Relaxed structures from a DFT study of these cases:
- the reaction Ni* + Cl* + CH3COOH(g) → Ni(CH3COO)* + HCl(g) at a top Ni atom (originally bonded to 5 Cl) on NiCl2(10-14)
- the reaction Ni(CH3COO)* + Cl* → Ni vacancy + NiCl(CH3COO)(g) at a top Ni atom (originally bonded to 5 Cl) on NiCl2(10-14)
- the reaction Ni* + 2 Cl* → Ni vacancy + NiCl2(g) at a top Ni atom (originally bonded to 5 Cl) on NiCl2(10-14)
- the reaction Ni* + 2 Cl* + CH3COOH(g) → Ni vacancy + NiCl(CH3COO)(g) + HCl(g) at a top Ni atom (originally bonded to 5 Cl) on NiCl2(10-14)
- the etch reaction NiCl2(s) + CH3COOH(g) → NiCl(CH3COO)(g) + HCl(g) of bulk NiCl2 (R-3m)
- a top Ni atom (originally bonded to 5 Cl) carrying 1 CH3COO (the surface has 1 Cl fewer) on NiCl2(10-14)

They can include metastable forms and reference structures, such as a clean host or a free molecule. Learned potentials proposed many of the starting structures, and made any amorphous part.

A slab (2 C, 47 Cl, 3 H, 24 Ni and 2 O atoms, net moment 48 μB), relaxed in r2SCAN+rVV10 with the first 18 atoms held:
78
Lattice="12.4831 0 0 -4.6805 11.5724 0 0 0 27.5" pbc="T T F"
Cl 9.55 1.821 6
Cl 6.689 3.749 6
Cl 3.828 5.678 6
Cl 0.968 7.607 6
Cl -1.893 9.536 6
Cl 7.73 11.464 6
Cl 4.924 1.132 6.312
Cl 2.064 3.06 6.312
Cl -0.797 4.989 6.312
Cl 8.825 6.918 6.312
Cl 5.965 8.847 6.312
Cl 3.104 10.775 6.312
Ni 7.295 1.563 6.384
Ni 4.435 3.492 6.384
Ni 1.574 5.42 6.384
Ni -1.287 7.349 6.384
Ni 8.336 9.278 6.384
Ni 5.475 11.207 6.384
Ni 4.862 1.044 8.726
Cl 7.224 1.454 8.702
Ni 2.006 2.973 8.727
Cl 4.365 3.384 8.701
Cl 9.272 4.493 8.744
Ni -0.857 4.898 8.714
Cl 1.502 5.313 8.701
Ni 8.763 6.826 8.714
Cl -1.363 7.239 8.699
Ni 5.904 8.759 8.718
Cl 8.26 9.168 8.702
Ni 3.046 10.688 8.721
Cl 5.404 11.098 8.702
Cl 2.514 0.651 8.769
Cl -0.342 2.574 8.757
Cl 6.41 6.428 8.752
Cl 3.553 8.36 8.752
Cl 0.699 10.291 8.756
Cl 4.822 0.976 11.121
Cl 1.968 2.915 11.122
Ni 9.228 4.428 11.127
Cl -0.912 4.842 11.099
Ni 6.368 6.361 11.14
Cl 8.714 6.751 11.1
Ni 3.508 8.289 11.141
Cl 5.851 8.689 11.11
Cl -1.698 9.812 11.135
Ni 0.647 10.22 11.147
Cl 3.002 10.617 11.117
Cl 0.111 0.195 11.203
Ni 2.463 0.578 11.174
Cl 9.738 2.077 11.167
Ni -0.381 2.515 11.152
Cl 6.869 4.013 11.161
Cl 4.011 5.948 11.166
Cl 1.158 7.875 11.161
Ni -1.836 9.669 13.441
Ni 9.693 2.025 13.472
Cl -0.459 2.493 13.549
Ni 6.803 3.911 13.475
Cl 9.161 4.359 13.541
Ni 3.942 5.837 13.483
Ni 1.061 7.765 13.475
Ni 0.011 0.092 13.576
Cl 2.404 0.445 13.584
Cl 6.306 6.267 13.553
Cl 3.453 8.205 13.563
Cl 8.386 9.374 13.646
Cl 0.571 10.109 13.557
Cl -1.194 7.488 13.832
O 10.35 0.128 13.882
Cl 7.449 1.716 13.873
Cl 4.555 3.647 13.866
Cl 1.692 5.585 13.87
C 5.944 11.493 15.143
O 7.142 11.495 15.488
H 4.392 10.26 15.83
H 8.728 0.394 15.994
C 4.837 11.221 16.099
H 5.208 11.186 17.118

A slab (2 C, 47 Cl, 3 H, 24 Ni and 2 O atoms, net moment 48 μB), relaxed in r2SCAN+rVV10 with the first 18 atoms held:
78
Lattice="12.4831 0 0 -4.6805 11.5724 0 0 0 27.5" pbc="T T F"
Cl 9.55 1.821 6
Cl 6.689 3.749 6
Cl 3.828 5.678 6
Cl 0.968 7.607 6
Cl -1.893 9.536 6
Cl 7.73 11.464 6
Cl 4.924 1.132 6.312
Cl 2.064 3.06 6.312
Cl -0.797 4.989 6.312
Cl 8.825 6.918 6.312
Cl 5.965 8.847 6.312
Cl 3.104 10.775 6.312
Ni 7.295 1.563 6.384
Ni 4.435 3.492 6.384
Ni 1.574 5.42 6.384
Ni -1.287 7.349 6.384
Ni 8.336 9.278 6.384
Ni 5.475 11.207 6.384
Cl 2.523 0.638 8.738
Ni 4.872 1.044 8.712
Cl 7.23 1.461 8.703
Ni 2 2.965 8.719
Cl 4.358 3.382 8.697
Cl 1.493 5.304 8.706
Cl 6.41 6.439 8.723
Ni 8.765 6.825 8.717
Cl -1.359 7.236 8.705
Cl 3.558 8.368 8.73
Ni 5.907 8.769 8.707
Cl 8.264 9.173 8.695
Cl 0.705 10.287 8.736
Ni 3.052 10.696 8.713
Cl 5.407 11.113 8.703
Cl -0.359 2.578 8.804
Cl 9.291 4.492 8.818
Ni -0.862 4.901 8.757
Cl 0.138 0.137 11.145
Ni 2.491 0.551 11.124
Cl 4.835 0.962 11.101
Cl 1.992 2.885 11.101
Cl 6.834 4.042 11.105
Cl 3.987 5.956 11.115
Ni 6.345 6.379 11.103
Cl 8.69 6.8 11.088
Cl 1.157 7.867 11.121
Ni 3.506 8.294 11.116
Cl 5.847 8.703 11.091
Cl -1.688 9.781 11.122
Ni 0.663 10.207 11.119
Cl 3.006 10.62 11.103
Ni -0.358 2.501 11.203
Ni 9.199 4.468 11.246
Cl -0.908 4.839 11.192
Cl 9.764 2.173 11.403
O 8.706 4.722 13.24
Ni 6.765 3.991 13.4
Ni 3.901 5.822 13.432
Ni 1.097 7.739 13.435
Ni -1.74 9.64 13.433
Cl 2.485 0.396 13.536
Cl 6.206 6.33 13.515
Cl 3.428 8.19 13.53
Cl 0.613 10.089 13.531
Ni -4.564 11.533 13.459
Cl -0.197 2.286 13.581
Ni 9.889 1.943 13.732
Cl 4.536 3.636 13.812
Cl 1.666 5.548 13.83
Cl -1.147 7.447 13.796
Cl 8.497 9.341 13.833
Cl 5.664 11.279 13.872
Cl 7.543 1.915 13.991
C 9.297 4.622 14.386
O 10.001 3.641 14.682
H 8.8 6.628 14.962
C 9.03 5.67 15.417
H 8.16 5.345 15.998
H 9.875 5.743 16.097

A slab (2 C, 47 Cl, 3 H, 24 Ni and 2 O atoms, net moment 48 μB), relaxed in r2SCAN+rVV10 with the first 18 atoms held:
78
Lattice="12.4831 0 0 -4.6805 11.5724 0 0 0 27.5" pbc="T T F"
Cl 9.55 1.821 6
Cl 6.689 3.749 6
Cl 3.828 5.678 6
Cl 0.968 7.607 6
Cl -1.893 9.536 6
Cl 7.73 11.464 6
Cl 4.924 1.132 6.312
Cl 2.064 3.06 6.312
Cl -0.797 4.989 6.312
Cl 8.825 6.918 6.312
Cl 5.965 8.847 6.312
Cl 3.104 10.775 6.312
Ni 7.295 1.563 6.384
Ni 4.435 3.492 6.384
Ni 1.574 5.42 6.384
Ni -1.287 7.349 6.384
Ni 8.336 9.278 6.384
Ni 5.475 11.207 6.384
Ni 4.858 1.047 8.729
Cl 7.222 1.452 8.705
Ni 2.022 2.988 8.72
Cl 4.386 3.389 8.693
Ni -0.851 4.923 8.717
Cl 1.515 5.333 8.695
Ni 8.771 6.825 8.728
Cl -1.364 7.263 8.693
Ni 5.906 8.751 8.713
Cl 8.262 9.168 8.705
Ni 3.036 10.684 8.713
Cl 5.399 11.095 8.705
Cl 2.508 0.652 8.79
Cl -0.328 2.602 8.81
Cl 9.284 4.496 8.79
Cl 6.426 6.416 8.76
Cl 3.551 8.354 8.754
Cl 0.677 10.292 8.76
Cl 4.81 0.982 11.132
Cl 2.076 2.963 11.081
Cl -0.897 4.963 11.078
Ni 6.391 6.351 11.148
Cl 8.73 6.753 11.132
Ni 3.517 8.303 11.14
Cl 5.873 8.675 11.093
Cl 2.977 10.625 11.093
Ni 2.454 0.617 11.204
Ni -0.278 2.663 11.231
Cl 6.913 4.005 11.197
Ni 9.272 4.431 11.2
Cl 4.032 5.958 11.187
Cl 1.148 7.901 11.189
Cl -1.738 9.841 11.202
Ni 0.63 10.235 11.15
Cl 0.094 0.291 11.269
Cl 9.861 2.122 11.277
O 0.056 3.205 13.122
Ni 9.562 1.69 13.532
Ni 6.82 3.884 13.506
Ni 3.997 5.894 13.504
Ni 1.104 7.843 13.506
Cl 3.478 8.247 13.543
Ni -1.82 9.723 13.512
Ni 7.598 11.458 13.527
Cl 2.268 0.493 13.638
Cl 9.212 4.202 13.642
Cl 6.365 6.264 13.567
Cl 0.561 10.179 13.571
Cl 5.33 10.998 13.572
Cl 7.305 1.651 13.817
Cl 8.411 9.348 13.831
Cl 4.559 3.691 13.912
Cl 1.757 5.687 13.93
Cl -1.151 7.546 13.915
O 11.483 1.617 14.244
C -0.336 2.739 14.194
H -0.362 4.482 15.4
C -0.075 3.435 15.488
H 1 3.416 15.682
H -0.608 2.948 16.299

A slab (2 C, 47 Cl, 3 H, 24 Ni and 2 O atoms, net moment 48 μB), relaxed in r2SCAN+rVV10 with the first 18 atoms held:
78
Lattice="12.4831 0 0 -4.6805 11.5724 0 0 0 27.5" pbc="T T F"
Cl 9.55 1.821 6
Cl 6.689 3.749 6
Cl 3.828 5.678 6
Cl 0.968 7.607 6
Cl -1.893 9.536 6
Cl 7.73 11.464 6
Cl 4.924 1.132 6.312
Cl 2.064 3.06 6.312
Cl -0.797 4.989 6.312
Cl 8.825 6.918 6.312
Cl 5.965 8.847 6.312
Cl 3.104 10.775 6.312
Ni 7.295 1.563 6.384
Ni 4.435 3.492 6.384
Ni 1.574 5.42 6.384
Ni -1.287 7.349 6.384
Ni 8.336 9.278 6.384
Ni 5.475 11.207 6.384
Ni 4.862 1.044 8.727
Cl 7.221 1.455 8.703
Ni 2.007 2.972 8.728
Cl 4.364 3.384 8.702
Cl 9.273 4.493 8.744
Ni -0.857 4.898 8.714
Cl 1.502 5.313 8.701
Ni 8.763 6.826 8.714
Cl -1.363 7.239 8.7
Ni 5.903 8.759 8.718
Cl 8.26 9.168 8.702
Ni 3.046 10.688 8.721
Cl 5.403 11.098 8.702
Cl 2.516 0.65 8.769
Cl -0.341 2.573 8.758
Cl 6.411 6.428 8.753
Cl 3.553 8.358 8.752
Cl 0.699 10.29 8.757
Cl 4.821 0.974 11.123
Cl 1.968 2.913 11.123
Ni 9.228 4.426 11.128
Cl -0.913 4.839 11.1
Ni 6.369 6.36 11.14
Cl 8.715 6.75 11.101
Ni 3.508 8.289 11.139
Cl 5.852 8.688 11.111
Cl -1.7 9.812 11.135
Ni 0.647 10.219 11.148
Cl 3.002 10.617 11.118
Cl 0.111 0.194 11.201
Ni 2.463 0.577 11.174
Cl 9.736 2.075 11.165
Ni -0.383 2.514 11.152
Cl 6.87 4.013 11.161
Cl 4.011 5.948 11.167
Cl 1.156 7.876 11.161
Ni -1.836 9.666 13.44
Ni 9.691 2.02 13.468
Cl -0.462 2.49 13.549
Ni 6.802 3.908 13.475
Cl 9.161 4.356 13.542
Ni 3.941 5.833 13.481
Ni 1.06 7.764 13.475
Ni 0.009 0.09 13.574
Cl 2.401 0.443 13.584
Cl 6.306 6.264 13.554
Cl 3.452 8.203 13.561
Cl 8.385 9.371 13.645
Cl 0.57 10.108 13.558
Cl -1.195 7.486 13.832
O 10.35 0.119 13.873
Cl 7.447 1.713 13.869
Cl 4.554 3.643 13.868
Cl 1.689 5.584 13.869
C 5.938 11.48 15.135
O 7.134 11.486 15.486
H 4.401 10.225 15.811
H 8.708 0.354 15.972
C 4.828 11.193 16.083
H 5.193 11.163 17.105

A slab (2 C, 47 Cl, 3 H, 24 Ni and 2 O atoms, net moment 48 μB), relaxed in r2SCAN+rVV10 with the first 18 atoms held:
78
Lattice="12.4831 0 0 -4.6805 11.5724 0 0 0 27.5" pbc="T T F"
Cl 9.55 1.821 6
Cl 6.689 3.749 6
Cl 3.828 5.678 6
Cl 0.968 7.607 6
Cl -1.893 9.536 6
Cl 7.73 11.464 6
Cl 4.924 1.132 6.312
Cl 2.064 3.06 6.312
Cl -0.797 4.989 6.312
Cl 8.825 6.918 6.312
Cl 5.965 8.847 6.312
Cl 3.104 10.775 6.312
Ni 7.295 1.563 6.384
Ni 4.435 3.492 6.384
Ni 1.574 5.42 6.384
Ni -1.287 7.349 6.384
Ni 8.336 9.278 6.384
Ni 5.475 11.207 6.384
Cl 2.509 0.638 8.742
Ni 4.863 1.04 8.712
Cl 7.222 1.452 8.702
Ni 2.002 2.971 8.713
Cl 4.362 3.381 8.699
Ni -0.857 4.905 8.724
Cl 1.504 5.314 8.701
Ni 8.768 6.828 8.724
Cl -1.358 7.246 8.702
Ni 5.906 8.76 8.719
Cl 8.263 9.171 8.702
Cl 0.695 10.281 8.748
Ni 3.045 10.686 8.716
Cl 5.402 11.101 8.702
Cl -0.347 2.578 8.755
Cl 9.282 4.505 8.765
Cl 6.416 6.435 8.755
Cl 3.556 8.357 8.751
Ni 2.464 0.57 11.123
Cl 4.813 0.966 11.096
Ni -0.386 2.519 11.149
Cl 1.968 2.899 11.096
Cl 6.873 4.031 11.131
Cl -0.897 4.848 11.117
Ni 6.371 6.36 11.145
Cl 8.719 6.762 11.119
Ni 3.509 8.288 11.139
Cl 5.856 8.694 11.115
Ni 0.648 10.217 11.137
Cl 2.998 10.612 11.106
Cl 0.093 0.161 11.161
Cl 9.762 2.106 11.199
Ni 9.235 4.429 11.171
Cl 4.007 5.953 11.159
Cl 1.15 7.878 11.165
Cl -1.714 9.801 11.159
Ni 6.789 3.851 13.437
Ni 0.065 0.1 13.463
Cl 2.428 0.485 13.535
Cl -0.377 2.437 13.546
Ni 3.938 5.824 13.472
Ni 1.071 7.77 13.48
Ni -1.787 9.702 13.474
Cl 7.362 1.644 13.641
Ni 9.701 1.968 13.571
Cl 9.132 4.32 13.582
Cl 6.297 6.248 13.554
Cl 3.451 8.206 13.559
Cl 0.584 10.124 13.551
Cl 4.528 3.629 13.83
O 10.541 0.001 13.867
Cl 1.682 5.589 13.868
Cl -1.19 7.519 13.866
Cl 8.421 9.479 13.881
C 10.251 0.167 15.131
O 9.79 1.269 15.483
H 5.337 9.711 15.677
C 5.784 10.617 16.086
H 6.853 10.417 16.188
H 5.361 10.859 17.057

A molecule (2 C, 1 Cl, 3 H, 1 Ni and 2 O atoms, net moment 2 μB), relaxed in r2SCAN+rVV10:
9
pbc="F F F"
Ni 1.32 1.758 0.159
Cl 2.743 3.094 0.828
O 0.257 0.675 -1.021
C -0.083 -0.059 -0.021
C -0.99 -1.22 -0.21
O 0.392 0.259 1.105
H -1.92 -0.876 -0.663
H -0.531 -1.916 -0.913
H -1.188 -1.715 0.735

A molecule (2 C, 1 Cl, 3 H, 1 Ni and 2 O atoms), relaxed in r2SCAN+rVV10:
9
pbc="F F F"
Ni 0.028 -1.841 1.092
Cl -0.095 -3.07 2.718
O -0.245 -0.027 1.127
C -0.005 0.018 -0.129
C 0.001 1.278 -0.901
O 0.247 -1.124 -0.629
H 1.029 1.643 -0.963
H -0.606 2.03 -0.403
H -0.354 1.093 -1.913
